Relaxed structures: R-3m Ba3V2O8(01-12) on Cmc21 Bi2SiO5(100)

2 cells of Ba3V2O8(01-12) on 3 of Bi2SiO5(100), with [2-1-10] along [010]; the film is strained by +1.7% and −4.9% in the plane and +1.3% along its normal. The learned potential PET-MAD placed the film on the substrate, for up to three pairs of terminations. DFT then relaxed up to 6 Å on each side of the interface, with the rest of the substrate held and the rest of the film rigid, and the same atoms of each slab alone.

The interface (24 Ba, 36 Bi, 154 O, 18 Si and 16 V atoms), relaxed in r2SCAN+rVV10:
248
Lattice="0 5.467 0 -15.9303 0 0 0 0 56" pbc="T T F"
O -11.598 0.545 7.093
O -6.288 0.545 7.093
O -0.978 0.545 7.093
O -14.254 4.925 7.094
O -8.944 4.925 7.094
O -3.634 4.925 7.094
Bi -13.354 0.997 8.082
Bi -8.044 0.997 8.082
Bi -2.734 0.997 8.082
Bi -10.701 4.471 8.081
Bi -5.391 4.471 8.081
Bi -0.081 4.471 8.081
O -15.433 0.622 9.518
O -10.123 0.622 9.518
O -4.813 0.622 9.518
O -12.776 4.851 9.52
O -7.466 4.851 9.52
O -2.156 4.851 9.52
O -11.79 2.574 10.424
O -6.48 2.574 10.424
O -1.17 2.574 10.424
O -14.447 2.9 10.424
O -9.136 2.9 10.424
O -3.826 2.9 10.424
Si -15.662 1.761 10.636
Si -10.352 1.761 10.636
Si -5.041 1.761 10.636
Si -13.007 3.71 10.636
Si -7.697 3.71 10.636
Si -2.386 3.71 10.636
O -15.591 1.185 12.142
O -10.281 1.185 12.142
O -4.971 1.185 12.142
O -12.936 4.289 12.14
O -7.626 4.289 12.14
O -2.316 4.289 12.14
Bi -13.254 1.211 13.155
Bi -7.944 1.211 13.155
Bi -2.634 1.211 13.155
Bi -15.909 4.256 13.155
Bi -10.599 4.256 13.155
Bi -5.289 4.256 13.155
O -11.825 0.052 14.438
O -6.514 0.052 14.438
O -1.204 0.052 14.438
O -14.48 2.681 14.45
O -9.17 2.681 14.45
O -3.86 2.681 14.45
O -11.825 2.786 14.45
O -6.514 2.786 14.45
O -1.204 2.786 14.45
O -14.48 5.415 14.438
O -9.17 5.415 14.438
O -3.86 5.415 14.438
Bi -15.909 1.523 15.732
Bi -10.599 1.523 15.732
Bi -5.289 1.523 15.732
Bi -13.254 3.944 15.732
Bi -7.944 3.944 15.732
Bi -2.634 3.944 15.732
O -12.883 1.783 16.838
O -7.573 1.783 16.838
O -2.263 1.783 16.838
O -15.538 3.684 16.838
O -10.228 3.684 16.838
O -4.918 3.684 16.838
O -14.409 0.13 18.227
O -9.098 0.13 18.227
O -3.788 0.13 18.227
Si -12.992 0.979 18.227
Si -7.682 0.979 18.227
Si -2.372 0.979 18.227
Si -15.647 4.488 18.227
Si -10.337 4.488 18.227
Si -5.027 4.488 18.227
O -11.753 5.337 18.227
O -6.443 5.337 18.227
O -1.133 5.337 18.227
O -12.883 1.783 19.616
O -7.573 1.783 19.616
O -2.263 1.783 19.616
O -15.538 3.684 19.616
O -10.228 3.684 19.616
O -4.918 3.684 19.616
Bi -15.909 1.523 20.722
Bi -10.599 1.523 20.722
Bi -5.289 1.523 20.722
Bi -13.254 3.944 20.722
Bi -7.944 3.944 20.722
Bi -2.634 3.944 20.722
O -11.825 0.052 22.017
O -6.514 0.052 22.017
O -1.204 0.052 22.017
O -14.48 2.681 22.005
O -9.17 2.681 22.005
O -3.86 2.681 22.005
O -11.825 2.786 22.005
O -6.514 2.786 22.005
O -1.204 2.786 22.005
O -14.48 5.415 22.017
O -9.17 5.415 22.017
O -3.86 5.415 22.017
Bi -13.254 1.211 23.299
Bi -7.944 1.211 23.299
Bi -2.634 1.211 23.299
Bi -15.909 4.256 23.299
Bi -10.599 4.256 23.299
Bi -5.289 4.256 23.299
O -10.326 1.164 24.244
O -4.944 1.158 24.33
O -12.887 4.33 24.278
O -2.354 4.308 24.264
O -15.517 0.848 24.546
O -7.597 4.566 24.516
Si -10.358 1.786 25.726
Si -13.033 3.679 25.743
Si -2.354 3.656 25.736
Si -5.065 1.816 25.798
O -1.213 2.46 25.829
O -14.462 2.858 25.834
Si -15.665 1.71 25.899
O -6.496 2.64 25.918
O -9.169 2.925 25.882
Si -7.735 3.743 25.89
O -11.801 2.554 25.963
O -3.824 2.935 25.993
O -10.009 0.669 26.842
O -1.943 4.718 26.876
O -4.944 0.804 27.039
O -12.939 4.699 26.972
O -7.646 4.518 27.315
O -15.51 1.024 27.364
Bi -2.855 0.749 28.008
Bi -10.998 4.771 28.116
Bi -7.922 0.777 28.621
Bi -13.766 1.967 28.613
O -11.955 0.99 28.838
Bi -5.598 3.698 28.752
O -3.776 4.621 28.959
Bi -15.876 4.747 29.234
O -9.483 0.011 29.681
O -6.503 5.251 29.847
O -1.535 0.367 29.859
O -14.542 0.671 30.067
O -12.94 3.255 30.558
O -5.005 2.773 30.653
Ba -3.998 0.138 31.345
O -15.623 3.668 31.268
Ba -11.887 0.609 31.36
O -7.68 2.715 31.604
V -14.021 3.382 31.907
V -6.082 2.801 32.07
Ba -8.148 0.044 32.709
Ba -0.223 0.567 32.837
O -2.603 1.832 32.786
O -10.568 4.279 32.773
O -13.882 2.018 32.905
O -13.656 4.69 32.904
O -5.763 1.458 33.042
O -5.803 4.183 33.032
O -2.464 4.618 33.134
O -10.348 1.501 33.193
V -10.287 3.053 33.899
V -2.328 3.092 33.872
O -0.757 2.892 34.506
O -8.789 3.34 34.642
Ba -12.095 0.336 34.952
Ba -4.171 0.312 34.951
O -3.549 3.033 35.088
O -11.57 3.096 35.059
O -15.007 0.313 35.426
O -7.051 0.331 35.431
Ba -14.368 3.074 35.636
Ba -6.424 3.049 35.651
O -1.848 0.337 36.142
O -9.832 0.401 36.183
V -8.216 0.343 36.709
V -0.251 0.343 36.709
O -12.69 1.665 37.374
O -4.725 1.665 37.374
O -12.731 4.415 37.41
O -4.766 4.415 37.41
Ba -10.356 3.061 37.55
Ba -2.391 3.061 37.55
O -7.976 1.714 37.696
O -0.011 1.714 37.696
O -8.031 4.467 37.732
O -0.066 4.467 37.732
V -12.499 0.322 38.396
V -4.534 0.322 38.396
O -10.938 0.369 39.078
O -2.973 0.369 39.078
Ba -14.3 3.067 39.44
Ba -6.335 3.067 39.44
O -13.696 0.298 39.631
O -5.731 0.298 39.631
O -9.166 3.095 40.039
O -1.201 3.095 40.039
Ba -8.563 0.331 40.234
Ba -0.598 0.331 40.234
O -11.927 3.042 40.601
O -3.962 3.042 40.601
V -10.362 3.076 41.277
V -2.397 3.076 41.277
O -14.837 4.398 41.942
O -6.872 4.398 41.942
O -14.877 1.682 41.977
O -6.912 1.682 41.977
Ba -12.503 0.328 42.118
Ba -4.537 0.328 42.118
O -10.178 1.733 42.3
O -2.212 1.733 42.3
O -10.123 4.448 42.264
O -2.158 4.448 42.264
V -14.645 3.055 42.964
V -6.68 3.055 42.964
O -13.077 3.048 43.61
O -5.112 3.048 43.61
Ba -8.509 0.337 44.038
Ba -0.544 0.337 44.038
O -15.846 3.075 44.204
O -7.881 3.075 44.204
O -11.362 0.322 44.631
O -3.397 0.322 44.631
Ba -10.736 3.065 44.777
Ba -2.771 3.065 44.777
O -14.112 0.323 45.183
O -6.147 0.323 45.183
V -12.553 0.33 45.879
V -4.588 0.33 45.879
O -9.129 1.731 46.618
O -1.164 1.731 46.618
Ba -14.695 3.066 46.604
Ba -6.73 3.066 46.604
O -9.127 4.393 46.629
O -1.162 4.393 46.629
O -12.324 1.75 46.785
O -4.359 1.75 46.785
O -12.326 4.385 46.798
O -4.361 4.385 46.798
V -8.85 0.332 47.599
V -0.884 0.332 47.599
O -15.21 0.336 48.061
O -7.245 0.336 48.061
Ba -10.71 3.069 48.369
Ba -2.745 3.069 48.369
O -9.964 0.327 48.894
O -1.998 0.327 48.894

The strained slab of R-3m Ba3V2O8(01-12) alone (24 Ba, 64 O and 16 V atoms), relaxed in r2SCAN+rVV10:
104
Lattice="0 5.467 0 -15.9303 0 0 0 0 32" pbc="T T F"
O -12.898 2.909 6.943
O -4.941 3.183 6.941
Ba -12.16 0.258 7.437
Ba -4.199 0.392 7.439
O -15.606 2.637 7.704
O -7.648 3.457 7.715
V -14.038 2.952 8.207
V -6.075 3.159 8.212
O -2.658 1.699 9.049
O -10.619 4.418 9.045
O -13.892 4.474 9.032
O -2.57 4.531 9.049
O -10.537 1.586 9.06
O -5.92 1.653 9.064
Ba -8.203 0.21 9.259
Ba -0.239 0.441 9.259
O -13.665 1.701 9.336
O -5.697 4.43 9.317
V -10.348 3.015 9.965
V -2.383 3.106 9.961
O -0.815 3.034 10.64
O -8.783 3.095 10.648
Ba -12.139 0.29 11.061
Ba -4.174 0.361 11.06
O -11.535 3.023 11.217
O -3.567 3.111 11.216
O -14.982 0.305 11.649
O -7.017 0.316 11.649
Ba -14.367 3.05 11.789
Ba -6.401 3.062 11.787
O -9.795 0.351 12.223
O -1.829 0.353 12.223
V -8.23 0.336 12.879
V -0.265 0.336 12.879
O -12.705 1.659 13.544
O -4.74 1.659 13.544
O -12.746 4.409 13.579
O -4.78 4.409 13.579
Ba -10.371 3.055 13.72
Ba -2.406 3.055 13.72
O -7.991 1.708 13.865
O -0.026 1.708 13.865
O -8.046 4.461 13.902
O -0.081 4.461 13.902
V -12.514 0.316 14.566
V -4.548 0.316 14.566
O -10.952 0.363 15.248
O -2.987 0.363 15.248
Ba -14.314 3.061 15.61
Ba -6.349 3.061 15.61
O -13.711 0.292 15.801
O -5.745 0.292 15.801
O -9.181 3.089 16.209
O -1.216 3.089 16.209
Ba -8.577 0.325 16.404
Ba -0.612 0.325 16.404
O -11.941 3.036 16.771
O -3.976 3.036 16.771
V -10.377 3.07 17.447
V -2.412 3.07 17.447
O -14.892 1.676 18.147
O -6.927 1.676 18.147
O -14.851 4.392 18.112
O -6.886 4.392 18.112
Ba -12.517 0.321 18.288
Ba -4.552 0.321 18.288
O -10.137 4.441 18.433
O -2.172 4.441 18.433
O -10.192 1.727 18.47
O -2.227 1.727 18.47
V -14.66 3.049 19.134
V -6.695 3.049 19.134
O -13.092 3.042 19.78
O -5.126 3.042 19.78
Ba -8.523 0.331 20.208
Ba -0.558 0.331 20.208
O -15.86 3.069 20.374
O -7.895 3.069 20.374
O -11.376 0.316 20.801
O -3.411 0.316 20.801
Ba -10.751 3.059 20.947
Ba -2.785 3.059 20.947
O -14.127 0.317 21.353
O -6.161 0.317 21.353
V -12.568 0.324 22.049
V -4.602 0.324 22.049
O -9.143 1.725 22.788
O -1.178 1.725 22.788
Ba -14.71 3.06 22.774
Ba -6.745 3.06 22.774
O -9.142 4.387 22.799
O -1.176 4.387 22.799
O -12.339 1.744 22.955
O -4.373 1.744 22.955
O -12.341 4.379 22.968
O -4.375 4.379 22.968
V -8.864 0.326 23.769
V -0.899 0.326 23.769
O -15.225 0.33 24.231
O -7.26 0.33 24.231
Ba -10.724 3.063 24.539
Ba -2.759 3.063 24.539
O -9.978 0.321 25.064
O -2.013 0.321 25.064
